Relaxed structures from a DFT study of interstitial H in Ga2O3 (C2/m)

They can include metastable forms and reference structures, such as a clean host or a free molecule. Learned potentials proposed many of the starting structures, and made any amorphous part.

A periodic cell (Ga68HO102, charge +1), relaxed in HSE06:
171
Lattice="-3.3664 -4.563 -11.2802 -1.3865 -12.168 5.6401 -10.8923 6.084 -5.6401" pbc="T T T"
Ga -13.561 1.524 -15.256
O -13.096 -4.564 -13.487
O -13.1 -1.516 -13.484
O -13.083 1.533 -13.483
Ga -10.201 -3.051 -12.945
Ga -10.201 -0.021 -12.944
O -9.215 -4.571 -12.653
O -9.211 -1.532 -12.652
Ga -13.446 -6.081 -12.333
Ga -13.428 -3.042 -12.33
Ga -13.426 0.006 -12.324
O -11.548 -6.09 -11.649
O -5.412 -4.566 -11.641
O -11.544 -3.043 -11.647
O -11.542 0.005 -11.642
O -13.608 -7.607 -10.918
O -7.466 -6.088 -10.915
O -13.595 -4.567 -10.917
O -7.464 -3.044 -10.918
O -13.593 -1.518 -10.917
Ga -11.705 -10.659 -10.254
Ga -11.713 -7.605 -10.277
Ga -11.708 -4.553 -10.254
Ga -5.573 -6.083 -10.232
Ga -5.577 -3.043 -10.231
Ga -11.71 -1.519 -10.23
Ga -11.707 1.518 -10.227
O -9.817 -7.607 -9.87
O -3.654 -6.081 -9.915
O -9.801 -4.564 -9.911
O -9.797 -1.523 -9.911
O -9.786 1.526 -9.914
Ga -8.814 -9.127 -9.634
Ga -8.816 -6.085 -9.635
Ga -8.809 -3.044 -9.624
Ga -8.808 -0.006 -9.62
O -12.047 -12.167 -9.079
O -12.049 -9.119 -9.099
O -5.908 -7.602 -9.068
O -12.051 -6.094 -9.097
O -5.918 -4.566 -9.073
O -12.048 -3.043 -9.077
O -5.919 -1.52 -9.078
O -12.043 0.005 -9.072
O -12.019 3.049 -9.072
O -8.359 -12.163 -7.845
O -8.396 -9.114 -7.843
O -8.398 -6.098 -7.844
O -8.363 -3.05 -7.845
O -8.351 0.001 -7.845
Ga -5.454 -13.685 -7.296
Ga -5.449 -10.644 -7.299
Ga -11.682 -9.203 -7.34
Ga -5.397 -7.601 -7.309
Ga -11.685 -6.009 -7.338
Ga -5.456 -4.562 -7.3
Ga -11.595 -3.022 -7.301
Ga -5.466 -1.52 -7.304
Ga -11.593 0.007 -7.294
Ga -11.588 3.044 -7.285
O -4.465 -12.165 -7.008
O -10.618 -10.648 -7.014
O -4.446 -9.133 -7.008
O -4.443 -6.068 -7.012
O -10.623 -4.563 -7.013
O -4.474 -3.039 -7.01
O -10.603 -1.513 -7.008
O -10.6 1.524 -7.009
O -10.593 4.566 -7.039
O -10.708 -7.605 -6.852
Ga -8.684 -13.692 -6.69
Ga -8.694 -10.651 -6.684
Ga -8.566 -7.606 -6.692
Ga -8.7 -4.562 -6.685
Ga -2.573 -3.042 -6.681
Ga -8.69 -1.521 -6.69
Ga -8.69 1.516 -6.679
O -6.8 -13.685 -6.003
O -6.799 -10.635 -6.007
O -12.949 -9.119 -5.997
O -6.749 -7.604 -6.009
O -12.953 -6.089 -5.996
O -6.805 -4.577 -6.009
O -6.806 -1.527 -6.006
O -6.803 1.525 -6.006
H -10.881 -7.605 -5.821
O -8.853 -12.159 -5.28
O -8.842 -9.106 -5.288
O -8.845 -6.104 -5.287
O -2.705 -4.554 -5.271
O -8.858 -3.052 -5.279
O -2.732 -1.521 -5.266
O -8.853 0 -5.277
O -8.85 3.047 -5.277
Ga -6.96 -12.169 -4.595
Ga -6.935 -9.135 -4.587
Ga -13.16 -7.603 -4.573
Ga -6.937 -6.08 -4.588
Ga -6.968 -3.046 -4.599
Ga -6.968 -0.001 -4.594
Ga -6.957 3.038 -4.593
O -11.129 -7.604 -4.42
O -5.047 -15.21 -4.264
O -5.046 -12.166 -4.265
O -5.03 -9.129 -4.265
O -5.033 -6.086 -4.268
O -11.178 -4.565 -4.273
O -5.056 -3.052 -4.268
O -11.188 -1.515 -4.268
O -5.056 0.003 -4.272
O -11.184 1.526 -4.266
Ga -4.06 -13.689 -3.976
Ga -4.045 -10.652 -3.978
Ga -10.157 -9.152 -3.962
Ga -4.042 -7.607 -3.978
Ga -10.161 -6.055 -3.962
Ga -4.051 -4.563 -3.977
Ga -10.201 -3.033 -3.98
Ga -4.088 -1.523 -3.973
Ga -10.197 0.004 -3.979
Ga -10.192 3.045 -3.978
O -7.306 -10.644 -3.438
O -7.289 -7.607 -3.443
O -7.307 -4.569 -3.438
O -7.299 -1.527 -3.439
O -7.301 1.52 -3.436
O -3.599 -13.687 -2.197
O -3.581 -10.655 -2.201
O -9.74 -9.117 -2.199
O -3.589 -7.607 -2.202
O -9.743 -6.092 -2.199
O -3.592 -4.56 -2.203
O -9.742 -3.044 -2.205
O -3.599 -1.523 -2.207
O -3.593 1.517 -2.207
Ga -6.846 -10.644 -1.661
Ga -6.831 -7.607 -1.665
Ga -6.835 -4.566 -1.667
Ga -6.838 -1.526 -1.668
O -5.863 -12.168 -1.373
O -5.846 -9.13 -1.376
O -5.847 -6.085 -1.374
O -11.993 -4.56 -1.368
O -5.854 -3.046 -1.358
Ga -3.962 -12.165 -1.041
Ga -3.933 -9.127 -1.046
Ga -10.076 -7.606 -1.025
Ga -3.932 -6.085 -1.047
Ga -10.084 -4.558 -1.042
Ga -3.935 -3.042 -1.046
Ga -3.936 -0.001 -1.047
O -2.044 -9.129 -0.36
O -8.179 -7.604 -0.369
O -2.045 -6.08 -0.36
O -8.184 -4.565 -0.372
O -2.044 -3.038 -0.359
O -4.099 -10.653 0.367
O -4.096 -7.605 0.364
O -10.236 -6.084 0.364
O -4.098 -4.558 0.366
Ga -2.206 -4.561 1.049
Ga -2.208 -10.637 1.052
Ga -2.21 -7.599 1.051
O -6.431 -9.126 1.368
O -6.432 -6.085 1.369
Ga -5.448 -10.648 1.66
Ga -5.442 -7.607 1.657
O -2.515 -12.171 2.207
O -2.542 -9.124 2.207
O -2.551 -6.077 2.21
Ga -2.086 -12.165 3.993

A periodic cell (Ga68HO102, charge +1), relaxed in DD-r2SCAN (26.5% exact exchange):
171
Lattice="-3.3153 -4.5262 -11.2031 -1.3831 -12.0698 5.6015 -10.7797 6.0349 -5.6015" pbc="T T T"
Ga -13.402 1.512 -15.15
O -12.941 -4.527 -13.395
O -12.944 -1.503 -13.391
O -12.927 1.522 -13.39
Ga -10.087 -3.027 -12.856
Ga -10.087 -0.022 -12.855
O -9.104 -4.534 -12.569
O -9.099 -1.52 -12.568
Ga -13.296 -6.032 -12.247
Ga -13.279 -3.017 -12.244
Ga -13.276 0.006 -12.239
O -11.417 -6.04 -11.566
O -5.339 -4.529 -11.557
O -11.413 -3.018 -11.563
O -11.41 0.005 -11.558
O -13.464 -7.545 -10.847
O -7.379 -6.039 -10.844
O -13.451 -4.53 -10.846
O -7.377 -3.02 -10.847
O -13.449 -1.505 -10.845
Ga -11.578 -10.573 -10.184
Ga -11.586 -7.544 -10.207
Ga -5.504 -6.034 -10.161
Ga -11.581 -4.516 -10.184
Ga -5.508 -3.018 -10.161
Ga -11.583 -1.507 -10.161
Ga -11.58 1.505 -10.157
O -9.708 -7.545 -9.8
O -3.605 -6.031 -9.843
O -9.693 -4.527 -9.841
O -9.689 -1.51 -9.84
O -9.679 1.513 -9.842
Ga -8.709 -9.054 -9.567
Ga -8.711 -6.035 -9.569
Ga -8.704 -3.019 -9.558
Ga -8.703 -0.006 -9.553
O -11.925 -12.069 -9.015
O -11.927 -9.044 -9.036
O -5.846 -7.54 -9.004
O -11.929 -6.045 -9.035
O -5.855 -4.529 -9.01
O -11.927 -3.019 -9.014
O -5.856 -1.508 -9.016
O -11.922 0.004 -9.009
O -11.897 3.024 -9.008
O -8.258 -12.065 -7.791
O -8.296 -9.04 -7.79
O -8.299 -6.049 -7.791
O -8.262 -3.025 -7.792
O -8.25 0.002 -7.792
Ga -11.563 -9.128 -7.29
Ga -5.34 -7.539 -7.258
Ga -11.566 -5.961 -7.289
Ga -5.397 -4.525 -7.25
Ga -11.478 -2.998 -7.251
Ga -5.407 -1.507 -7.254
Ga -5.394 -13.574 -7.246
Ga -5.39 -10.558 -7.248
Ga -11.476 0.007 -7.244
Ga -11.471 3.019 -7.235
O -4.409 -12.067 -6.963
O -10.504 -10.562 -6.968
O -4.39 -9.059 -6.962
O -4.387 -6.018 -6.966
O -10.509 -4.526 -6.967
O -4.417 -3.014 -6.965
O -10.488 -1.501 -6.963
O -10.486 1.512 -6.963
O -10.48 4.529 -6.992
O -10.59 -7.544 -6.808
Ga -8.588 -13.582 -6.643
Ga -8.599 -10.565 -6.638
Ga -8.478 -7.545 -6.646
Ga -8.605 -4.525 -6.639
Ga -2.534 -3.016 -6.633
Ga -8.595 -1.509 -6.643
Ga -8.595 1.504 -6.632
O -6.722 -13.575 -5.958
O -6.723 -10.548 -5.962
O -12.812 -9.044 -5.951
O -6.675 -7.542 -5.965
O -12.815 -6.042 -5.951
O -6.728 -4.54 -5.964
O -6.729 -1.515 -5.961
O -6.726 1.512 -5.96
H -10.765 -7.544 -5.786
O -8.754 -9.031 -5.255
O -8.757 -6.056 -5.255
O -8.763 -12.061 -5.248
O -2.672 -4.517 -5.238
O -8.769 -3.028 -5.247
O -2.699 -1.509 -5.233
O -8.763 0 -5.244
O -8.76 3.022 -5.243
Ga -6.889 -12.07 -4.564
Ga -6.864 -9.06 -4.557
Ga -6.867 -6.032 -4.558
Ga -6.896 -3.021 -4.568
Ga -6.896 -0.001 -4.563
Ga -6.885 3.013 -4.562
Ga -13.025 -7.542 -4.541
O -11.02 -7.543 -4.381
O -4.995 -15.087 -4.231
O -4.994 -12.067 -4.232
O -4.978 -9.056 -4.232
O -4.98 -6.037 -4.236
O -11.067 -4.529 -4.24
O -5.003 -3.028 -4.236
O -11.078 -1.503 -4.236
O -5.003 0.002 -4.24
O -11.073 1.514 -4.234
Ga -10.093 -3.008 -3.952
Ga -10.089 0.004 -3.951
Ga -4.01 -13.578 -3.948
Ga -3.995 -10.566 -3.95
Ga -10.05 -9.077 -3.933
Ga -3.992 -7.546 -3.95
Ga -10.054 -6.007 -3.933
Ga -4.001 -4.527 -3.949
Ga -4.037 -1.512 -3.946
Ga -10.084 3.021 -3.95
O -7.24 -10.558 -3.414
O -7.223 -7.546 -3.419
O -7.241 -4.533 -3.415
O -7.233 -1.515 -3.416
O -7.234 1.508 -3.412
O -3.551 -13.577 -2.182
O -3.534 -10.57 -2.186
O -9.636 -9.044 -2.182
O -3.543 -7.546 -2.187
O -9.639 -6.043 -2.182
O -3.546 -4.524 -2.188
O -9.639 -3.019 -2.19
O -3.552 -1.511 -2.192
O -3.546 1.504 -2.193
Ga -6.784 -10.559 -1.65
Ga -6.769 -7.546 -1.653
Ga -6.773 -4.53 -1.656
Ga -6.775 -1.514 -1.657
O -5.802 -12.07 -1.367
O -5.786 -9.057 -1.369
O -5.787 -6.036 -1.368
O -11.875 -4.523 -1.361
O -5.794 -3.021 -1.352
Ga -3.92 -12.068 -1.032
Ga -3.892 -9.053 -1.038
Ga -9.978 -7.545 -1.016
Ga -3.891 -6.036 -1.039
Ga -9.985 -4.522 -1.034
Ga -3.894 -3.018 -1.038
Ga -3.895 -0.001 -1.039
O -2.021 -9.056 -0.353
O -8.099 -7.543 -0.362
O -2.023 -6.031 -0.353
O -8.103 -4.528 -0.366
O -2.021 -3.014 -0.352
O -4.063 -10.567 0.362
O -4.061 -7.544 0.358
O -10.143 -6.034 0.359
O -4.062 -4.521 0.359
Ga -2.19 -10.552 1.045
Ga -2.193 -7.537 1.044
Ga -2.188 -4.524 1.043
O -6.375 -9.053 1.362
O -6.375 -6.036 1.362
Ga -5.394 -10.563 1.65
Ga -5.389 -7.546 1.647
O -2.503 -12.073 2.193
O -2.53 -9.05 2.193
O -2.539 -6.028 2.196
Ga -2.078 -12.066 3.966

A periodic cell (Ga68HO102, charge +1), relaxed in r2SCAN:
171
Lattice="-3.3555 -4.5596 -11.2827 -1.3864 -12.1589 5.6413 -10.8701 6.0794 -5.6413" pbc="T T T"
Ga -13.525 1.523 -15.255
O -13.05 -4.561 -13.489
O -13.053 -1.514 -13.486
O -13.036 1.532 -13.485
Ga -10.182 -3.048 -12.95
Ga -10.182 -0.021 -12.949
O -9.191 -4.567 -12.66
O -9.186 -1.531 -12.659
Ga -13.415 -6.076 -12.335
Ga -13.398 -3.04 -12.333
Ga -13.395 0.006 -12.327
O -11.519 -6.084 -11.646
O -5.394 -4.563 -11.637
O -11.515 -3.04 -11.643
O -11.513 0.005 -11.638
O -13.582 -7.601 -10.926
O -7.45 -6.084 -10.924
O -13.569 -4.564 -10.925
O -7.448 -3.042 -10.927
O -13.568 -1.517 -10.925
Ga -11.68 -10.651 -10.255
Ga -11.688 -7.599 -10.277
Ga -11.683 -4.549 -10.255
Ga -5.56 -6.079 -10.232
Ga -5.563 -3.04 -10.232
Ga -11.685 -1.518 -10.232
Ga -11.682 1.516 -10.229
O -9.797 -7.601 -9.862
O -3.645 -6.076 -9.914
O -9.781 -4.561 -9.908
O -9.777 -1.522 -9.908
O -9.766 1.524 -9.91
Ga -8.788 -9.121 -9.633
Ga -8.791 -6.08 -9.635
Ga -8.784 -3.041 -9.623
Ga -8.782 -0.007 -9.619
O -12.038 -12.158 -9.08
O -12.04 -9.111 -9.101
O -5.912 -7.596 -9.069
O -12.042 -6.09 -9.099
O -5.921 -4.562 -9.075
O -12.04 -3.041 -9.079
O -5.922 -1.519 -9.08
O -12.035 0.004 -9.074
O -12.01 3.046 -9.073
O -8.323 -12.154 -7.846
O -8.359 -9.109 -7.846
O -8.361 -6.092 -7.846
O -8.326 -3.047 -7.847
O -8.315 0.001 -7.846
Ga -5.445 -13.675 -7.301
Ga -5.441 -10.636 -7.303
Ga -11.661 -9.194 -7.343
Ga -5.392 -7.595 -7.312
Ga -11.664 -6.006 -7.342
Ga -5.448 -4.559 -7.304
Ga -11.576 -3.021 -7.305
Ga -5.458 -1.518 -7.308
Ga -11.574 0.006 -7.299
Ga -11.569 3.041 -7.289
O -4.452 -12.156 -7.014
O -10.593 -10.64 -7.02
O -4.434 -9.126 -7.014
O -4.431 -6.063 -7.019
O -10.598 -4.559 -7.018
O -4.461 -3.036 -7.016
O -10.579 -1.512 -7.014
O -10.576 1.523 -7.015
O -10.568 4.563 -7.049
O -10.678 -7.6 -6.856
Ga -8.664 -13.682 -6.691
Ga -8.674 -10.643 -6.686
Ga -8.554 -7.601 -6.696
Ga -8.68 -4.558 -6.687
Ga -2.563 -3.039 -6.682
Ga -8.67 -1.52 -6.691
Ga -8.671 1.514 -6.68
O -6.781 -13.675 -5.998
O -6.781 -10.628 -6.002
O -12.919 -9.112 -5.991
O -6.734 -7.598 -6.005
O -12.922 -6.086 -5.99
O -6.787 -4.572 -6.004
O -6.788 -1.526 -6
O -6.785 1.523 -6.001
H -10.857 -7.6 -5.811
O -8.838 -12.151 -5.287
O -8.827 -9.1 -5.295
O -8.83 -6.098 -5.294
O -2.701 -4.551 -5.278
O -8.843 -3.049 -5.286
O -2.728 -1.52 -5.273
O -8.838 0 -5.283
O -8.835 3.044 -5.284
Ga -6.947 -12.159 -4.595
Ga -6.923 -9.127 -4.589
Ga -13.134 -7.597 -4.572
Ga -6.925 -6.076 -4.59
Ga -6.955 -3.044 -4.599
Ga -6.955 -0.001 -4.594
Ga -6.944 3.035 -4.593
O -11.108 -7.599 -4.419
O -5.038 -15.199 -4.26
O -5.037 -12.157 -4.26
O -5.022 -9.123 -4.26
O -5.024 -6.082 -4.264
O -11.157 -4.562 -4.268
O -5.047 -3.05 -4.263
O -11.169 -1.514 -4.264
O -5.047 0.003 -4.268
O -11.164 1.525 -4.262
Ga -4.046 -13.678 -3.974
Ga -4.031 -10.644 -3.976
Ga -10.13 -9.146 -3.959
Ga -4.028 -7.602 -3.975
Ga -10.134 -6.049 -3.959
Ga -4.038 -4.56 -3.975
Ga -10.176 -3.03 -3.977
Ga -4.074 -1.523 -3.971
Ga -10.172 0.004 -3.977
Ga -10.168 3.043 -3.975
O -7.309 -10.636 -3.439
O -7.293 -7.601 -3.444
O -7.31 -4.566 -3.439
O -7.302 -1.526 -3.44
O -7.304 1.519 -3.437
O -3.573 -13.677 -2.197
O -3.556 -10.648 -2.201
O -9.704 -9.11 -2.198
O -3.565 -7.601 -2.202
O -9.707 -6.087 -2.197
O -3.567 -4.557 -2.203
O -9.706 -3.041 -2.205
O -3.574 -1.522 -2.207
O -3.567 1.516 -2.208
Ga -6.838 -10.636 -1.664
Ga -6.823 -7.602 -1.667
Ga -6.827 -4.563 -1.67
Ga -6.83 -1.525 -1.671
O -5.849 -12.158 -1.378
O -5.833 -9.124 -1.381
O -5.833 -6.08 -1.379
O -11.968 -4.557 -1.373
O -5.841 -3.043 -1.361
Ga -3.952 -12.156 -1.041
Ga -3.924 -9.12 -1.046
Ga -10.056 -7.6 -1.025
Ga -3.923 -6.08 -1.048
Ga -10.064 -4.555 -1.042
Ga -3.926 -3.04 -1.047
Ga -3.927 -0.001 -1.048
O -2.037 -9.122 -0.354
O -8.161 -7.599 -0.362
O -2.038 -6.075 -0.353
O -8.166 -4.562 -0.365
O -2.037 -3.036 -0.353
O -4.094 -10.645 0.362
O -4.092 -7.6 0.358
O -10.221 -6.079 0.359
O -4.094 -4.554 0.359
Ga -2.205 -10.63 1.053
Ga -2.208 -7.593 1.052
Ga -2.204 -4.557 1.051
O -6.422 -9.12 1.374
O -6.423 -6.081 1.374
Ga -5.434 -10.64 1.664
Ga -5.428 -7.601 1.661
O -2.529 -12.161 2.209
O -2.556 -9.117 2.208
O -2.565 -6.073 2.21
Ga -2.088 -12.155 3.992
